Relaxed surfaces of Pd3Pt3SiPb2 (P-62m)

Miller indices refer to the conventional cell with roughly a = 7.0 Å, c = 3.6 Å. A slab's termination, or an adsorbate's site, needn't be the most stable one. Unless it was free, the lattice is the bulk crystal's, which may come from another functional.

A (10-10) slab (4 Pb, 6 Pd, 6 Pt and 2 Si atoms), relaxed in RPBE:
18
Lattice="3.6087 0 0 0 7.2182 0 0 0 25.2555" pbc="T T F"
Pb 1.804 0.032 7.231
Pd 0 4.956 7.396
Pt 1.804 2.779 8.114
Pd 0 0.913 9.441
Si 0 3.603 9.541
Pt 1.804 5.345 9.525
Pt 1.804 2.737 11.028
Pb 1.804 7.212 11.554
Pd 0 4.904 11.833
Pd 0 1.295 13.423
Pb 1.804 3.603 13.702
Pt 1.804 6.346 14.228
Pt 1.804 1.736 15.73
Si 0 7.212 15.714
Pd 0 4.522 15.815
Pt 1.804 6.388 17.141
Pd 0 1.347 17.859
Pb 1.804 3.641 18.025

A (10-10) slab with O added as an adsorbate (1 O, 8 Pb, 12 Pd, 12 Pt and 4 Si atoms), relaxed in RPBE with the first 18 atoms held:
37
Lattice="7.2173 0 0 0 7.2182 0 0 0 25.2555" pbc="T T F"
Pb 1.804 0.032 5.981
Pb 5.413 0.032 5.981
Pd 0 4.956 6.146
Pd 3.609 4.956 6.146
Pt 1.804 2.779 6.864
Pt 5.413 2.779 6.864
Pd 0 0.913 8.191
Pd 3.609 0.913 8.191
Si 0 3.603 8.291
Si 3.609 3.603 8.291
Pt 1.804 5.345 8.275
Pt 5.413 5.345 8.275
Pt 1.804 2.737 9.778
Pt 5.413 2.737 9.778
Pb 1.804 7.212 10.304
Pb 5.413 7.212 10.304
Pd 0 4.904 10.583
Pd 3.609 4.904 10.583
Pd 3.615 1.3 12.185
Pd 7.211 1.3 12.185
Pb 1.804 3.616 12.414
Pb 5.413 3.58 12.494
Pt 5.413 6.305 12.936
Pt 1.804 6.346 13.023
Pt 1.804 1.785 14.444
Si 3.615 7.199 14.421
Si 7.211 7.199 14.421
Pt 5.413 1.695 14.521
Pd 0.1 4.48 14.588
Pd 3.509 4.48 14.588
Pt 5.413 6.273 15.795
Pt 1.804 6.422 15.953
Pd 0.003 1.236 16.605
Pd 3.606 1.236 16.605
Pb 5.413 3.537 16.758
Pb 1.804 3.595 16.872
O 1.804 0.379 17.603

A (10-10) slab with O added as an adsorbate (1 O, 8 Pb, 12 Pd, 12 Pt and 4 Si atoms), relaxed in RPBE with the first 18 atoms held:
37
Lattice="7.2173 0 0 0 7.2182 0 0 0 25.2555" pbc="T T F"
Pb 1.804 0.032 5.981
Pb 5.413 0.032 5.981
Pd 0 4.956 6.146
Pd 3.609 4.956 6.146
Pt 1.804 2.779 6.864
Pt 5.413 2.779 6.864
Pd 0 0.913 8.191
Pd 3.609 0.913 8.191
Si 0 3.603 8.291
Si 3.609 3.603 8.291
Pt 1.804 5.345 8.275
Pt 5.413 5.345 8.275
Pt 1.804 2.737 9.778
Pt 5.413 2.737 9.778
Pb 1.804 7.212 10.304
Pb 5.413 7.212 10.304
Pd 0 4.904 10.583
Pd 3.609 4.904 10.583
Pd 0.001 1.324 12.174
Pd 3.609 1.273 12.244
Pb 1.788 3.573 12.459
Pb 5.431 3.573 12.458
Pt 1.73 6.354 12.959
Pt 5.489 6.355 12.959
Si 3.61 0.048 14.402
Pd 3.61 4.564 14.356
Si 0.001 7.089 14.55
Pt 1.691 1.72 14.563
Pt 5.528 1.72 14.562
Pd 0.001 4.466 14.587
Pt 1.907 6.306 15.861
Pt 5.312 6.305 15.86
Pd 3.61 1.309 16.612
Pd 7.217 0.964 16.751
Pb 1.878 3.632 16.886
Pb 5.341 3.632 16.887
O 0.001 2.817 17.815

A (10-10) slab with OH added as an adsorbate (1 H, 1 O, 8 Pb, 12 Pd, 12 Pt and 4 Si atoms), relaxed in RPBE with the first 18 atoms held:
38
Lattice="7.2173 0 0 0 7.2182 0 0 0 25.2555" pbc="T T F"
Pb 1.804 0.032 5.981
Pb 5.413 0.032 5.981
Pd 0 4.956 6.146
Pd 3.609 4.956 6.146
Pt 1.804 2.779 6.864
Pt 5.413 2.779 6.864
Pd 0 0.913 8.191
Pd 3.609 0.913 8.191
Si 0 3.603 8.291
Si 3.609 3.603 8.291
Pt 1.804 5.345 8.275
Pt 5.413 5.345 8.275
Pt 1.804 2.737 9.778
Pt 5.413 2.737 9.778
Pb 1.804 7.212 10.304
Pb 5.413 7.212 10.304
Pd 0 4.904 10.583
Pd 3.609 4.904 10.583
Pd 0.018 1.255 12.126
Pd 3.599 1.367 12.192
Pb 1.788 3.625 12.439
Pb 5.41 3.628 12.445
Pt 5.335 6.352 12.958
Pt 1.874 6.364 13.072
Si 3.612 0.176 14.429
Pt 5.569 1.765 14.438
Pt 1.671 1.78 14.497
Si 7.196 7.117 14.457
Pd 3.551 4.41 14.595
Pd 0.018 4.544 14.553
Pt 5.296 6.325 15.808
Pt 1.871 6.431 15.926
Pd 3.751 1.451 16.517
Pd 7.081 1.19 16.661
Pb 1.805 3.579 16.792
Pb 5.509 3.646 16.792
O 1.406 0.011 17.896
H 0.945 6.531 18.392

A (10-10) slab with OH added as an adsorbate (1 H, 1 O, 8 Pb, 12 Pd, 12 Pt and 4 Si atoms), relaxed in RPBE with the first 18 atoms held:
38
Lattice="7.2173 0 0 0 7.2182 0 0 0 25.2555" pbc="T T F"
Pb 1.804 0.032 5.981
Pb 5.413 0.032 5.981
Pd 0 4.956 6.146
Pd 3.609 4.956 6.146
Pt 1.804 2.779 6.864
Pt 5.413 2.779 6.864
Pd 0 0.913 8.191
Pd 3.609 0.913 8.191
Si 0 3.603 8.291
Si 3.609 3.603 8.291
Pt 1.804 5.345 8.275
Pt 5.413 5.345 8.275
Pt 1.804 2.737 9.778
Pt 5.413 2.737 9.778
Pb 1.804 7.212 10.304
Pb 5.413 7.212 10.304
Pd 0 4.904 10.583
Pd 3.609 4.904 10.583
Pd 3.635 1.279 12.223
Pd 7.186 1.273 12.221
Pb 1.802 3.586 12.437
Pb 5.413 3.541 12.474
Pt 1.806 6.327 12.953
Pt 5.407 6.301 12.954
Pt 1.796 1.722 14.459
Pd 3.623 4.453 14.532
Pd 7.197 4.461 14.53
Si 3.634 7.194 14.451
Si 7.187 7.18 14.453
Pt 5.417 1.693 14.615
Pt 1.807 6.29 15.772
Pt 5.406 6.286 15.869
Pd 0.09 1.177 16.677
Pd 3.515 1.186 16.672
Pb 1.798 3.62 16.742
Pb 5.411 3.533 16.831
O 1.804 1.096 18.161
H 1.808 0.221 18.584

A (10-10) slab with OH added as an adsorbate (1 H, 1 O, 8 Pb, 12 Pd, 12 Pt and 4 Si atoms), relaxed in RPBE with the first 18 atoms held:
38
Lattice="7.2173 0 0 0 7.2182 0 0 0 25.2555" pbc="T T F"
Pb 1.804 0.032 5.981
Pb 5.413 0.032 5.981
Pd 0 4.956 6.146
Pd 3.609 4.956 6.146
Pt 1.804 2.779 6.864
Pt 5.413 2.779 6.864
Pd 0 0.913 8.191
Pd 3.609 0.913 8.191
Si 0 3.603 8.291
Si 3.609 3.603 8.291
Pt 1.804 5.345 8.275
Pt 5.413 5.345 8.275
Pt 1.804 2.737 9.778
Pt 5.413 2.737 9.778
Pb 1.804 7.212 10.304
Pb 5.413 7.212 10.304
Pd 0 4.904 10.583
Pd 3.609 4.904 10.583
Pd 0 1.424 12.058
Pd 3.609 1.249 12.217
Pb 1.772 3.612 12.465
Pb 5.445 3.612 12.465
Pt 1.565 6.389 12.985
Pt 5.652 6.389 12.985
Pd 3.609 4.699 14.235
Si 3.609 0.081 14.332
Pt 1.651 1.698 14.497
Pt 5.566 1.698 14.497
Pd 0 4.46 14.78
Si 0 7.035 14.771
Pt 2.025 6.336 15.921
Pt 5.193 6.336 15.921
Pd 3.609 1.372 16.571
Pd 0 1.077 16.75
Pb 1.89 3.622 16.794
Pb 5.327 3.622 16.794
O 0 2.968 18.269
H 0 2.823 19.232

A (10-10) slab with OH added as an adsorbate (1 H, 1 O, 8 Pb, 12 Pd, 12 Pt and 4 Si atoms), relaxed in RPBE with the first 18 atoms held:
38
Lattice="7.2173 0 0 0 7.2182 0 0 0 25.2555" pbc="T T F"
Pb 1.804 0.032 5.981
Pb 5.413 0.032 5.981
Pd 0 4.956 6.146
Pd 3.609 4.956 6.146
Pt 1.804 2.779 6.864
Pt 5.413 2.779 6.864
Pd 0 0.913 8.191
Pd 3.609 0.913 8.191
Si 0 3.603 8.291
Si 3.609 3.603 8.291
Pt 1.804 5.345 8.275
Pt 5.413 5.345 8.275
Pt 1.804 2.737 9.778
Pt 5.413 2.737 9.778
Pb 1.804 7.212 10.304
Pb 5.413 7.212 10.304
Pd 0 4.904 10.583
Pd 3.609 4.904 10.583
Pd 0.016 1.277 12.092
Pd 3.601 1.378 12.193
Pb 1.781 3.635 12.444
Pb 5.412 3.639 12.447
Pt 5.358 6.368 12.964
Pt 1.855 6.374 13.067
Si 3.607 0.212 14.393
Pt 5.619 1.773 14.442
Pt 1.618 1.784 14.494
Si 7.197 7.09 14.504
Pd 3.555 4.384 14.591
Pd 0.011 4.555 14.586
Pt 5.237 6.338 15.807
Pt 1.938 6.425 15.924
Pd 3.723 1.508 16.465
Pd 7.096 1.143 16.691
Pb 1.787 3.604 16.806
Pb 5.518 3.661 16.81
O 1.208 6.932 17.912
H 1.932 0.202 18.343
